Relaxed structures: I-43m Li3NbO4(110) on Fddd InOF(101)

2 cells of Li3NbO4(110) on 2 of InOF(101), with [001] along [010]; the film is strained by +5.0% and +0.4% in the plane and −0.7% along its normal. The learned potential PET-MAD placed the film on the substrate, for up to three pairs of terminations. DFT then relaxed up to 6 Å on each side of the interface, with the rest of the substrate held and the rest of the film rigid, and the same atoms of each slab alone.

The interface (56 F, 56 In, 72 Li, 24 Nb and 152 O atoms), relaxed in r2SCAN+rVV10:
360
Lattice="0 8.3899 0 -12.4115 0 0 0 0 51.84" pbc="T T F"
F -11.004 7.461 6.781
F -4.798 7.461 6.781
O -10.888 2.11 7.368
O -4.682 2.11 7.368
O -7.72 8.335 7.394
O -1.514 8.335 7.394
F -8.269 5.061 7.731
F -2.063 5.061 7.731
F -11.487 5.066 7.811
F -5.281 5.066 7.811
In -9.732 0.334 7.983
In -3.526 0.334 7.983
In -6.506 6.764 8.04
In -0.3 6.764 8.04
In -6.567 1.601 8.213
In -0.361 1.601 8.213
In -9.86 3.737 8.17
In -3.655 3.737 8.17
O -8.535 2.126 8.839
O -2.329 2.126 8.839
O -11.621 0.035 9.04
O -5.415 0.035 9.04
F -9.29 7.164 9.455
F -3.084 7.164 9.455
F -12.284 3.18 9.597
F -6.078 3.18 9.597
O -6.666 6.26 10.149
O -0.461 6.26 10.149
O -9.789 4.21 10.227
O -3.583 4.21 10.227
F -7.072 1.059 11.023
F -0.866 1.059 11.023
In -8.613 2.514 10.999
In -2.408 2.514 10.999
In -8.622 5.898 11.005
In -2.417 5.898 11.005
In -11.711 7.971 11.048
In -5.506 7.971 11.048
F -10.082 0.997 11.091
F -3.877 0.997 11.091
In -11.743 4.62 11.062
In -5.537 4.62 11.062
O -7.497 4.21 11.815
O -1.292 4.21 11.815
O -10.585 6.287 11.824
O -4.38 6.287 11.824
F -11.171 3.146 12.473
F -4.966 3.146 12.473
F -8.069 7.341 12.473
F -1.863 7.341 12.473
O -11.77 0 13.13
O -5.564 0 13.13
O -8.667 2.098 13.13
O -2.461 2.098 13.13
In -7.517 0.418 13.923
In -1.311 0.418 13.923
In -10.62 1.679 13.923
In -4.414 1.679 13.923
In -7.517 3.776 13.923
In -1.311 3.776 13.923
F -12.171 5.244 13.923
F -9.068 5.244 13.923
F -5.965 5.244 13.923
F -2.862 5.244 13.923
In -10.62 6.711 13.923
In -4.414 6.711 13.923
O -9.47 0 14.716
O -3.264 0 14.716
O -6.367 2.098 14.716
O -0.161 2.098 14.716
F -10.068 3.146 15.373
F -3.862 3.146 15.373
F -6.965 7.341 15.373
F -0.759 7.341 15.373
O -7.563 4.195 16.03
O -1.358 4.195 16.03
O -10.666 6.292 16.03
O -4.461 6.292 16.03
F -11.068 1.049 16.823
F -7.965 1.049 16.823
F -4.862 1.049 16.823
F -1.759 1.049 16.823
In -6.413 2.516 16.823
In -0.208 2.516 16.823
In -9.516 4.613 16.823
In -3.31 4.613 16.823
In -6.413 5.874 16.823
In -0.208 5.874 16.823
In -9.516 7.971 16.823
In -3.31 7.971 16.823
O -11.469 4.195 17.616
O -5.263 4.195 17.616
O -8.366 6.292 17.616
O -2.16 6.292 17.616
F -8.964 3.146 18.273
F -2.759 3.146 18.273
F -12.067 7.341 18.273
F -5.862 7.341 18.273
O -9.563 0 18.93
O -3.357 0 18.93
O -6.46 2.098 18.93
O -0.254 2.098 18.93
In -11.516 0.418 19.723
In -5.31 0.418 19.723
In -8.413 1.679 19.723
In -2.207 1.679 19.723
In -11.516 3.776 19.723
In -5.31 3.776 19.723
F -9.964 5.244 19.723
F -6.861 5.244 19.723
F -3.758 5.244 19.723
F -0.655 5.244 19.723
In -8.413 6.711 19.723
In -2.207 6.711 19.723
O -7.263 0 20.516
O -1.057 0 20.516
O -10.366 2.098 20.516
O -4.16 2.098 20.516
F -7.861 3.146 21.173
F -1.655 3.146 21.173
F -10.964 7.341 21.173
F -4.758 7.341 21.173
O -11.566 4.197 21.839
O -5.331 4.219 21.778
O -8.447 6.271 21.811
O -2.219 6.325 21.811
F -2.73 0.944 22.471
F -12.022 1.089 22.591
In -4.133 2.562 22.553
In -7.274 4.609 22.605
In -1.083 4.647 22.595
In -10.407 5.849 22.599
In -4.16 5.902 22.609
In -7.268 7.883 22.573
F -5.947 1.234 22.685
In -10.435 2.541 22.655
In -1.139 8 22.718
F -8.961 0.979 22.751
O -3.022 4.262 23.328
O -9.207 4.23 23.458
O -6.064 6.24 23.456
O -12.385 6.277 23.477
F -6.399 3.577 24.189
F -3.435 7.134 24.191
F -10.029 7.185 24.169
F -0.811 3.221 24.268
O -4.154 2.099 24.564
O -7.442 8.15 24.586
O -10.626 2.291 24.722
O -1.147 0.046 24.869
In -6.184 1.585 24.958
In -9.3 0.535 25.207
In -2.89 3.608 25.316
In -12.112 6.934 25.515
In -9.28 3.743 25.642
In -6.091 6.648 25.573
In -3.11 0.268 25.821
In -0.054 1.787 25.84
O -7.97 2.089 25.804
F -10.928 5.19 25.826
O -5.161 0.105 25.933
F -7.871 5.348 25.94
F -4.428 4.995 25.964
F -1.675 5.178 26.049
O -11.094 0.211 26.256
O -2.192 2.069 26.501
F -8.684 7.858 27.053
Li -3.16 5.489 27.438
O -12.386 3.04 27.534
F -0.223 6.808 27.54
O -3.282 7.343 27.537
O -9.637 3.025 27.6
Li -0.484 4.957 27.663
Li -8.017 6.191 27.739
O -6.24 6.868 27.651
Li -7.067 0.298 27.786
Li -9.687 0.917 27.801
Li -1.703 2.542 28.353
Li -1.715 7.268 28.792
Nb -4.76 7.39 28.793
O -5.074 0.805 28.911
Nb -11.028 3.235 28.883
O -1.921 5.074 28.904
Li -8.151 3.042 28.964
Li -11.171 7.012 29.009
O -1.521 0.849 29.123
O -8.104 1.101 29.098
O -11.136 5.05 29.053
O -7.819 4.96 29.103
O -4.698 5.14 29.096
O -10.953 0.979 29.175
Li -4.813 2.705 29.251
Nb -6.465 4.987 30.344
O -3.393 7.148 30.319
Nb -0.236 0.758 30.422
Li -6.394 1.051 30.449
O -9.625 2.974 30.41
O -3.253 3.014 30.389
Nb -3.054 4.874 30.389
Li -9.378 5.278 30.403
O -6.055 7.062 30.439
O -9.483 7.269 30.446
Nb -9.262 0.71 30.517
Li -3.069 0.988 30.512
O -12.32 2.899 30.466
O -6.223 3.108 30.469
Li -0.115 5.26 30.528
O -0.05 7.276 30.48
O -10.88 1.023 31.815
Li -4.728 2.8 31.848
O -1.749 5.098 31.764
O -4.636 5.207 31.754
Li -10.938 6.985 31.84
O -4.688 0.765 31.86
O -7.941 0.894 31.865
O -1.446 0.915 31.884
O -10.924 4.994 31.912
O -7.612 5.124 31.85
Li -1.618 2.962 32.023
Li -7.833 7.141 32.04
Li -7.644 3.005 32.05
Nb -10.884 3.13 32.134
Li -1.48 7.158 32.054
Nb -4.686 7.288 32.112
Li -6.369 0.932 33.28
Li -2.986 0.929 33.279
O -12.347 2.98 33.3
O -9.423 2.983 33.299
Li -9.191 5.124 33.279
Li -0.163 5.127 33.28
O -6.141 7.175 33.3
O -3.217 7.178 33.299
Li -9.188 0.928 33.481
Li -0.165 0.931 33.481
O -6.142 2.98 33.462
O -3.215 2.983 33.461
Li -6.371 5.127 33.481
Li -2.983 5.123 33.481
O -12.348 7.175 33.462
O -9.421 7.178 33.461
Nb -4.678 3.118 34.644
Nb -10.884 7.313 34.644
Li -7.86 2.972 34.713
Li -1.493 2.966 34.71
Li -7.699 7.161 34.71
Li -1.654 7.167 34.713
O -10.885 0.789 34.871
O -7.646 0.915 34.91
O -1.712 0.917 34.91
Li -10.879 2.836 34.919
O -4.679 4.984 34.871
O -7.918 5.112 34.91
O -1.44 5.11 34.91
Li -4.674 7.031 34.919
O -4.677 0.988 34.981
O -10.882 5.183 34.981
Nb -6.395 0.776 36.315
Nb -2.964 0.773 36.316
Li -12.405 1.039 36.315
Li -9.368 1.035 36.316
O -6.04 2.9 36.316
O -3.328 2.893 36.315
O -12.403 3.1 36.317
O -9.364 3.096 36.316
Nb -9.17 4.968 36.316
Nb -0.189 4.971 36.315
Li -6.199 5.234 36.315
Li -3.163 5.23 36.316
O -12.246 7.095 36.316
O -9.534 7.088 36.315
O -6.197 7.295 36.317
O -3.158 7.291 36.316
O -4.676 0.988 37.648
O -10.881 5.183 37.648
O -7.642 0.916 37.725
O -1.713 0.916 37.722
Li -10.88 2.836 37.712
O -7.919 5.111 37.722
O -1.436 5.111 37.725
Li -4.674 7.03 37.712
O -10.885 0.788 37.76
O -4.679 4.983 37.76
Li -7.859 2.971 37.919
Li -1.492 2.967 37.923
Li -7.697 7.162 37.923
Li -1.654 7.166 37.919
Nb -4.68 3.117 37.988
Nb -10.885 7.312 37.988
Li -9.191 0.929 39.151
Li -0.163 0.932 39.152
O -6.141 2.98 39.172
O -3.217 2.983 39.171
Li -6.369 5.127 39.152
Li -2.986 5.124 39.151
O -12.347 7.175 39.172
O -9.423 7.178 39.171
O -12.348 2.98 39.333
O -9.421 2.983 39.332
O -6.142 7.175 39.333
O -3.215 7.178 39.332
Li -6.371 0.931 39.353
Li -2.983 0.928 39.352
Li -9.188 5.123 39.352
Li -0.165 5.127 39.353
Li -7.656 3 40.537
Nb -10.881 3.116 40.52
Li -1.45 7.195 40.537
Nb -4.676 7.311 40.52
Li -1.576 2.935 40.615
Li -7.781 7.13 40.615
O -4.699 0.794 40.735
O -1.416 0.884 40.712
O -10.905 4.989 40.735
O -7.621 5.079 40.712
O -7.92 0.935 40.839
O -10.832 0.997 40.847
Li -4.675 2.849 40.751
O -1.715 5.13 40.839
O -4.626 5.191 40.847
Li -10.88 7.043 40.751
Li -6.237 1.099 42.047
Li -0.031 5.294 42.047
O -12.375 2.842 42.148
O -6.195 3.073 42.105
O -6.169 7.037 42.148
O -12.4 7.268 42.105
Nb -0.263 0.738 42.211
Nb -9.248 0.815 42.172
O -9.652 2.952 42.234
Nb -6.469 4.933 42.211
Nb -3.042 5.01 42.172
O -3.446 7.147 42.234
Li -3.258 0.947 42.263
O -3.172 3.116 42.296
Li -9.463 5.142 42.263
O -9.378 7.311 42.296
Li -4.769 2.767 43.318
Li -10.974 6.962 43.318
O -1.603 0.819 43.463
O -10.992 0.946 43.544
O -7.809 5.014 43.463
O -4.787 5.141 43.544
O -5.003 0.893 43.635
Li -1.625 2.76 43.625
O -11.209 5.088 43.635
Li -7.831 6.955 43.625
O -8.167 1.103 43.704
O -1.961 5.297 43.704
Li -8.368 3.187 43.775
Li -2.162 7.382 43.775
Nb -11.178 3.199 43.938
Nb -4.972 7.394 43.938
Li -6.644 0.85 44.69
Li -0.438 5.045 44.69
Li -9.651 1.147 44.917
O -0.3 3.208 44.926
Li -3.445 5.341 44.917
O -6.506 7.403 44.926
O -9.776 2.945 45.08
O -3.57 7.14 45.08

The strained slab of I-43m Li3NbO4(110) alone (72 Li, 24 Nb and 96 O atoms), relaxed in r2SCAN+rVV10:
192
Lattice="0 8.3899 0 -12.4115 0 0 0 0 30.72" pbc="T T F"
O -9.742 2.966 6.592
O -3.537 7.161 6.592
Li -9.624 1.16 6.728
Li -3.419 5.355 6.728
O -0.257 3.201 6.755
O -6.463 7.396 6.755
Li -6.612 0.843 6.974
Li -0.406 5.038 6.975
Nb -11.136 3.21 7.744
Nb -4.93 7.405 7.743
Li -8.315 3.2 7.881
Li -2.109 7.395 7.881
O -4.971 0.902 8.042
O -8.143 1.108 7.959
Li -1.628 2.777 8.013
O -11.178 5.097 8.042
O -1.938 5.303 7.959
Li -7.833 6.973 8.014
O -10.961 0.97 8.128
O -4.756 5.165 8.127
O -1.571 0.847 8.206
O -7.777 5.042 8.206
Li -4.741 2.782 8.337
Li -10.946 6.976 8.338
Li -3.209 0.96 9.421
O -9.619 2.968 9.438
O -3.15 3.133 9.379
Li -9.412 5.154 9.424
O -3.413 7.163 9.438
O -9.356 7.327 9.38
Nb -9.226 0.832 9.496
Nb -0.234 0.761 9.457
O -12.341 2.856 9.537
Nb -6.44 4.957 9.457
Nb -3.021 5.027 9.496
O -6.136 7.051 9.537
Li -6.22 1.116 9.614
O -6.161 3.094 9.564
Li -0.014 5.311 9.615
O -12.366 7.289 9.564
O -10.805 1.008 10.824
O -7.898 0.952 10.829
O -1.692 5.146 10.829
O -4.599 5.203 10.824
O -4.673 0.807 10.935
Li -4.646 2.861 10.919
O -10.879 5.002 10.935
Li -10.851 7.056 10.919
O -1.391 0.896 10.956
Li -1.559 2.953 11.04
O -7.597 5.091 10.955
Li -7.766 7.148 11.04
Li -7.631 3.019 11.13
Li -1.425 7.214 11.13
Nb -10.857 3.132 11.155
Nb -4.651 7.327 11.155
Li -6.341 0.945 12.325
Li -2.958 0.943 12.324
O -12.319 2.994 12.344
O -9.395 2.996 12.343
Li -9.163 5.138 12.324
Li -0.136 5.14 12.325
O -6.113 7.189 12.344
O -3.189 7.191 12.343
Li -9.161 0.942 12.525
Li -0.138 0.945 12.525
O -6.114 2.994 12.506
O -3.187 2.997 12.505
Li -6.343 5.14 12.525
Li -2.955 5.137 12.525
O -12.32 7.189 12.506
O -9.393 7.192 12.505
Nb -4.651 3.132 13.688
Nb -10.856 7.327 13.688
Li -7.832 2.985 13.757
Li -1.465 2.98 13.754
Li -7.671 7.175 13.754
Li -1.627 7.18 13.757
O -10.857 0.803 13.915
O -4.651 4.998 13.915
O -7.618 0.929 13.954
O -1.684 0.931 13.954
O -4.649 1.002 14.025
Li -10.851 2.849 13.963
O -7.89 5.126 13.954
O -1.412 5.124 13.954
O -10.854 5.197 14.025
Li -4.646 7.044 13.963
Nb -6.367 0.79 15.36
Nb -2.936 0.787 15.36
Li -9.34 1.049 15.36
Li -12.377 1.052 15.36
O -6.012 2.913 15.36
O -3.3 2.906 15.36
O -12.375 3.113 15.361
O -9.336 3.11 15.36
Nb -9.142 4.982 15.36
Nb -0.162 4.985 15.36
Li -6.171 5.247 15.36
Li -3.135 5.244 15.36
O -12.218 7.109 15.36
O -9.506 7.101 15.36
O -6.169 7.308 15.361
O -3.13 7.304 15.36
O -4.648 1.001 16.692
O -10.853 5.196 16.692
O -10.857 0.802 16.804
O -7.614 0.93 16.77
O -1.685 0.93 16.767
Li -10.852 2.849 16.756
O -4.652 4.997 16.804
O -7.891 5.125 16.767
O -1.408 5.125 16.77
Li -4.646 7.044 16.756
Li -7.831 2.985 16.964
Li -1.464 2.981 16.967
Nb -4.652 3.131 17.033
Li -7.67 7.176 16.967
Li -1.626 7.18 16.964
Nb -10.857 7.326 17.033
Li -9.163 0.943 18.195
Li -0.136 0.945 18.196
O -6.113 2.994 18.216
O -3.189 2.996 18.215
Li -6.341 5.14 18.196
Li -2.958 5.138 18.195
O -12.319 7.189 18.216
O -9.395 7.191 18.215
Li -6.343 0.945 18.397
Li -2.955 0.942 18.397
O -12.32 2.994 18.378
O -9.393 2.997 18.377
Li -9.161 5.137 18.397
Li -0.138 5.14 18.397
O -6.114 7.189 18.378
O -3.187 7.192 18.377
Li -7.628 3.013 19.581
Nb -10.853 3.13 19.564
Li -1.423 7.208 19.581
Nb -4.648 7.325 19.564
Li -1.548 2.948 19.66
Li -7.754 7.143 19.66
O -4.671 0.807 19.779
O -1.388 0.898 19.756
Li -4.647 2.862 19.795
O -10.877 5.002 19.779
O -7.593 5.093 19.756
Li -10.852 7.057 19.795
O -7.892 0.949 19.883
O -10.804 1.01 19.892
O -1.687 5.144 19.883
O -4.598 5.205 19.892
Li -6.209 1.113 21.091
O -6.167 3.086 21.149
Li -0.003 5.308 21.091
O -12.373 7.281 21.149
Nb -9.22 0.828 21.217
O -12.347 2.856 21.192
Nb -3.014 5.023 21.217
O -6.141 7.05 21.192
Nb -0.235 0.751 21.255
Li -3.23 0.961 21.308
O -9.624 2.966 21.279
O -3.144 3.13 21.341
Nb -6.441 4.947 21.255
Li -9.435 5.156 21.308
O -3.418 7.161 21.279
O -9.35 7.325 21.341
Li -4.741 2.78 22.362
Li -10.946 6.975 22.362
O -1.575 0.833 22.507
O -7.781 5.028 22.507
O -10.964 0.959 22.589
O -4.759 5.154 22.589
O -4.975 0.906 22.679
O -8.139 1.116 22.748
Li -1.597 2.773 22.669
O -11.181 5.101 22.679
O -1.933 5.311 22.748
Li -7.803 6.968 22.669
Li -8.34 3.201 22.819
Li -2.135 7.396 22.819
Nb -11.15 3.212 22.982
Nb -4.944 7.407 22.982
Li -6.616 0.864 23.734
Li -0.41 5.058 23.734
Li -9.623 1.16 23.961
O -0.273 3.222 23.97
Li -3.417 5.355 23.961
O -6.478 7.417 23.97
O -9.748 2.958 24.124
O -3.542 7.153 24.124

The interface (56 F, 56 In, 72 Li, 24 Nb and 152 O atoms), relaxed in r2SCAN+rVV10:
360
Lattice="0 8.3899 0 -12.4115 0 0 0 0 51.2" pbc="T T F"
F -11.004 7.461 6.52
F -4.798 7.461 6.52
O -10.888 2.11 7.107
O -4.682 2.11 7.107
O -7.72 8.335 7.133
O -1.514 8.335 7.133
F -8.269 5.061 7.471
F -2.063 5.061 7.471
F -11.487 5.066 7.55
F -5.281 5.066 7.55
In -9.732 0.334 7.723
In -3.526 0.334 7.723
In -6.506 6.764 7.78
In -0.3 6.764 7.78
In -9.86 3.737 7.91
In -3.655 3.737 7.91
In -6.567 1.601 7.952
In -0.361 1.601 7.952
O -8.535 2.126 8.578
O -2.329 2.126 8.578
O -11.621 0.035 8.78
O -5.415 0.035 8.78
F -9.29 7.164 9.194
F -3.084 7.164 9.194
F -12.284 3.18 9.336
F -6.078 3.18 9.336
O -6.666 6.26 9.888
O -0.461 6.26 9.888
O -9.789 4.21 9.966
O -3.583 4.21 9.966
In -8.613 2.514 10.738
In -2.408 2.514 10.738
In -8.622 5.898 10.744
In -2.417 5.898 10.744
F -10.082 0.997 10.83
F -3.877 0.997 10.83
F -7.072 1.059 10.763
F -0.866 1.059 10.763
In -11.743 4.62 10.801
In -5.537 4.62 10.801
In -11.711 7.971 10.788
In -5.506 7.971 10.788
O -7.497 4.21 11.554
O -1.292 4.21 11.554
O -10.585 6.287 11.563
O -4.38 6.287 11.563
F -11.171 3.146 12.213
F -4.966 3.146 12.213
F -8.069 7.341 12.213
F -1.863 7.341 12.213
O -11.77 0 12.87
O -5.564 0 12.87
O -8.667 2.098 12.87
O -2.461 2.098 12.87
In -7.517 0.418 13.663
In -1.311 0.418 13.663
In -10.62 1.679 13.663
In -4.414 1.679 13.663
In -7.517 3.776 13.663
In -1.311 3.776 13.663
F -12.171 5.244 13.663
F -9.068 5.244 13.663
F -5.965 5.244 13.663
F -2.862 5.244 13.663
In -10.62 6.711 13.663
In -4.414 6.711 13.663
O -9.47 0 14.455
O -3.264 0 14.455
O -6.367 2.098 14.455
O -0.161 2.098 14.455
F -10.068 3.146 15.113
F -3.862 3.146 15.113
F -6.965 7.341 15.113
F -0.759 7.341 15.113
O -7.563 4.195 15.77
O -1.358 4.195 15.77
O -10.666 6.292 15.77
O -4.461 6.292 15.77
F -11.068 1.049 16.562
F -7.965 1.049 16.562
F -4.862 1.049 16.562
F -1.759 1.049 16.562
In -6.413 2.516 16.562
In -0.208 2.516 16.562
In -9.516 4.613 16.562
In -3.31 4.613 16.562
In -6.413 5.874 16.562
In -0.208 5.874 16.562
In -9.516 7.971 16.562
In -3.31 7.971 16.562
O -11.469 4.195 17.355
O -5.263 4.195 17.355
O -8.366 6.292 17.355
O -2.16 6.292 17.355
F -8.964 3.146 18.012
F -2.759 3.146 18.012
F -12.067 7.341 18.012
F -5.862 7.341 18.012
O -9.563 0 18.67
O -3.357 0 18.67
O -6.46 2.098 18.67
O -0.254 2.098 18.67
In -11.516 0.418 19.463
In -5.31 0.418 19.463
In -8.413 1.679 19.463
In -2.207 1.679 19.463
In -11.516 3.776 19.463
In -5.31 3.776 19.463
F -9.964 5.244 19.463
F -6.861 5.244 19.463
F -3.758 5.244 19.463
F -0.655 5.244 19.463
In -8.413 6.711 19.463
In -2.207 6.711 19.463
O -7.263 0 20.256
O -1.057 0 20.256
O -10.366 2.098 20.256
O -4.16 2.098 20.256
F -7.861 3.146 20.913
F -1.655 3.146 20.913
F -10.964 7.341 20.913
F -4.758 7.341 20.913
O -5.328 4.206 21.542
O -2.22 6.299 21.506
O -11.553 4.19 21.579
O -8.478 6.292 21.551
F -12.031 1.125 22.264
In -4.14 2.578 22.323
In -7.286 4.638 22.285
In -1.079 4.633 22.331
F -2.818 0.896 22.417
F -8.854 1.079 22.407
F -5.97 1.24 22.448
In -10.431 2.518 22.404
In -10.425 5.869 22.36
In -4.157 5.918 22.369
In -7.326 7.904 22.35
In -1.116 7.982 22.397
O -3.002 4.248 23.084
O -9.233 4.254 23.172
O -6.102 6.239 23.154
O -12.401 6.272 23.172
F -10.175 7.419 23.784
F -3.019 6.904 23.88
F -0.689 3.231 23.967
F -6.808 3.465 23.959
O -4.295 2.326 24.394
O -7.593 8.087 24.405
O -1.059 0.156 24.496
O -10.505 2.234 24.507
In -6.222 1.515 24.683
O -5 8.273 24.909
In -2.951 3.822 25.148
In -3.059 0.347 25.152
In -9.371 0.451 25.218
In -9.088 3.675 25.246
In -12.201 6.918 25.189
In -6.167 6.635 25.334
F -10.731 5.38 25.516
In -0.052 1.877 25.584
F -4.612 5.092 25.574
F -1.443 5.259 25.611
F -7.824 5.361 25.715
O -7.895 1.922 25.813
O -11.23 0.198 26.059
O -2.203 2.138 26.122
F -8.951 7.648 27.118
Li -7.427 0.699 27.233
O -12.223 3.233 27.197
F -0.22 6.906 27.249
O -3.182 7.791 27.165
O -9.338 3.591 27.308
Li -0.498 5.091 27.298
O -6.177 7.499 27.292
Li -9.062 5.645 27.401
Li -2.855 1.276 27.711
Li -10.932 7.963 27.887
Nb -4.62 7.634 28.401
Nb -10.82 3.448 28.485
Li -1.557 7.389 28.473
O -4.601 1.12 28.683
Li -7.908 3.31 28.72
O -10.912 5.264 28.719
O -1.43 1.244 28.834
Li -1.362 3.232 28.813
O -1.679 5.267 28.759
O -7.726 5.457 28.822
O -4.659 5.543 28.811
Li -7.724 7.408 28.766
O -10.842 1.285 28.869
O -7.842 1.282 28.875
Li -4.704 3.029 28.98
O -3.289 7.403 30.049
Li -6.236 1.276 30.111
O -12.229 3.22 30.105
O -9.493 3.228 30.109
O -6.195 3.422 30.075
O -3.184 3.373 30.113
Nb -6.391 5.308 30.108
Nb -2.966 5.26 30.093
Li -12.356 5.592 30.058
Li -9.386 5.585 30.126
O -6.034 7.44 30.086
Nb -0.14 1.031 30.159
Nb -9.161 1.052 30.172
O -9.272 7.587 30.184
O -0.021 7.574 30.17
Li -3.063 1.281 30.255
O -10.868 1.32 31.499
Li -4.684 3.126 31.55
O -1.764 5.417 31.544
O -4.68 5.525 31.463
Li -10.868 7.295 31.492
O -4.661 1.082 31.565
O -7.935 1.243 31.608
O -1.401 1.232 31.578
O -10.87 5.294 31.58
O -7.579 5.424 31.571
Li -1.47 7.463 31.744
Li -7.685 3.287 31.752
Li -1.652 3.284 31.764
Nb -10.883 3.431 31.813
Li -7.876 7.482 31.776
Nb -4.681 7.601 31.809
Li -6.365 1.246 32.973
Li -2.982 1.243 32.972
O -12.343 3.294 32.993
O -9.419 3.297 32.992
Li -9.187 5.438 32.972
Li -0.16 5.441 32.973
O -6.137 7.489 32.993
O -3.213 7.492 32.992
Li -9.184 1.242 33.173
Li -0.162 1.245 33.174
O -6.138 3.294 33.154
O -3.211 3.297 33.153
Li -6.367 5.44 33.174
Li -2.979 5.437 33.173
O -12.344 7.489 33.154
O -9.417 7.492 33.153
Nb -4.675 3.432 34.336
Nb -10.88 7.627 34.336
Li -7.856 3.285 34.405
Li -1.489 3.28 34.403
Li -7.695 7.475 34.403
Li -1.651 7.48 34.405
O -10.881 1.103 34.563
O -7.642 1.229 34.603
O -1.708 1.231 34.602
Li -10.875 3.15 34.611
O -4.675 5.298 34.563
O -7.914 5.426 34.602
O -1.436 5.424 34.603
Li -4.67 7.345 34.611
O -4.673 1.302 34.674
O -10.879 5.497 34.674
Nb -6.391 1.09 36.008
Nb -2.96 1.087 36.009
Li -9.364 1.349 36.009
Li -12.401 1.353 36.008
O -6.036 3.214 36.008
O -3.324 3.207 36.008
O -12.399 3.414 36.009
O -9.36 3.41 36.009
Nb -9.166 5.282 36.009
Nb -0.185 5.285 36.008
Li -6.195 5.548 36.008
Li -3.159 5.544 36.009
O -12.242 7.409 36.008
O -9.53 7.402 36.008
O -6.193 7.609 36.009
O -3.154 7.605 36.009
O -4.672 1.302 37.34
O -10.877 5.496 37.34
O -7.638 1.23 37.418
O -1.709 1.23 37.415
Li -10.876 3.149 37.404
O -7.915 5.425 37.415
O -1.432 5.425 37.418
Li -4.67 7.344 37.404
O -10.881 1.102 37.452
O -4.676 5.297 37.452
Li -7.855 3.285 37.612
Li -1.488 3.281 37.615
Li -7.694 7.476 37.615
Li -1.65 7.48 37.612
Nb -4.676 3.431 37.681
Nb -10.882 7.626 37.681
Li -9.187 1.243 38.844
Li -0.16 1.246 38.845
Li -6.365 5.441 38.845
Li -2.982 5.438 38.844
O -6.137 3.294 38.864
O -3.213 3.297 38.864
O -12.343 7.489 38.864
O -9.419 7.492 38.864
Li -6.367 1.245 39.045
Li -2.979 1.242 39.045
O -12.344 3.294 39.026
O -9.417 3.297 39.025
Li -9.184 5.437 39.045
Li -0.162 5.44 39.045
O -6.138 7.489 39.026
O -3.211 7.492 39.025
Li -7.715 3.288 40.246
Li -1.636 3.288 40.249
Nb -10.881 3.417 40.214
Li -7.842 7.482 40.249
Li -1.509 7.482 40.246
Nb -4.675 7.612 40.214
O -7.939 1.222 40.44
O -1.409 1.216 40.44
O -7.615 5.411 40.44
O -1.734 5.417 40.44
O -4.676 1.099 40.453
O -10.879 1.311 40.537
Li -4.673 3.171 40.452
O -10.882 5.294 40.453
O -4.673 5.506 40.537
Li -10.879 7.366 40.452
Li -6.19 1.311 41.843
Li -3.159 1.305 41.842
Li -12.396 5.506 41.843
Li -9.364 5.5 41.842
Nb -9.152 1.105 41.888
Nb -0.196 1.102 41.887
O -12.267 3.209 41.879
O -9.495 3.213 41.879
O -6.197 3.412 41.922
O -3.145 3.413 41.922
Nb -6.402 5.297 41.887
Nb -2.946 5.299 41.888
O -6.062 7.404 41.879
O -3.29 7.408 41.879
O -12.403 7.607 41.922
O -9.35 7.608 41.922
Li -4.67 3.056 43.021
Li -10.876 7.251 43.021
O -10.88 1.312 43.18
O -7.824 1.269 43.197
O -1.524 1.263 43.198
O -7.73 5.457 43.198
O -4.675 5.507 43.18
O -1.618 5.464 43.197
Li -8.005 3.307 43.257
Li -1.345 3.304 43.252
Li -7.551 7.499 43.252
Li -1.799 7.501 43.257
O -4.674 1.159 43.44
O -10.88 5.354 43.44
Nb -10.881 3.337 43.683
Nb -4.675 7.532 43.683
Li -6.415 1.058 44.418
Li -2.934 1.056 44.42
Li -9.14 5.251 44.42
Li -0.21 5.253 44.418
O -12.402 3.441 44.682
O -9.363 3.438 44.686
O -6.196 7.636 44.682
O -3.157 7.633 44.686
